Relaxed structures from a DFT study of a stack of MoS2, WS2 and WS2 (bottom to top) in AbA BaB AbA stacking; sites lettered from the bottom, anions in capitals, strained to a common lattice

They can include metastable forms, forms that only their symmetry keeps from distorting, and reference structures, such as a clean host or a free molecule. Many lattices were held, and may come from another functional.

A free-standing sheet (1 Mo, 6 S and 2 W atoms), relaxed in r2SCAN+rVV10:
9
Lattice="2.7476 -1.5863 0 2.7476 1.5863 0 0 0 30" pbc="T T F"
S 0 0 7.183
Mo 1.832 0 8.741
S 0 0 10.3
S 1.832 0 13.425
W 0 0 14.991
S 1.832 0 16.556
S 0 0 19.689
W 1.832 0 21.255
S 0 0 22.82

A free-standing sheet (1 Mo, 6 S and 2 W atoms), relaxed in rev-vdW-DF2:
9
Lattice="2.7435 -1.584 0 2.7435 1.584 0 0 0 30" pbc="T T F"
S 0 0 7.216
Mo 1.829 0 8.785
S 0 0 10.356
S 1.829 0 13.408
W 0 0 14.989
S 1.829 0 16.57
S 0 0 19.626
W 1.829 0 21.207
S 0 0 22.786

A free-standing sheet (1 Mo, 6 S and 2 W atoms), relaxed in optB86b-vdW:
9
Lattice="2.7419 -1.583 0 2.7419 1.583 0 0 0 30" pbc="T T F"
S 0 0 7.198
Mo 1.828 0 8.767
S 0 0 10.339
S 1.828 0 13.406
W 0 0 14.987
S 1.828 0 16.568
S 0 0 19.644
W 1.828 0 21.226
S 0 0 22.806

A free-standing sheet (1 Mo, 6 S and 2 W atoms), relaxed in LDA:
9
Lattice="2.7085 -1.5637 0 2.7085 1.5637 0 0 0 30" pbc="T T F"
S 0 0 7.367
Mo 1.806 0 8.921
S 0 0 10.478
S 1.806 0 13.416
W 0 0 14.984
S 1.806 0 16.553
S 0 0 19.503
W 1.806 0 21.071
S 0 0 22.637
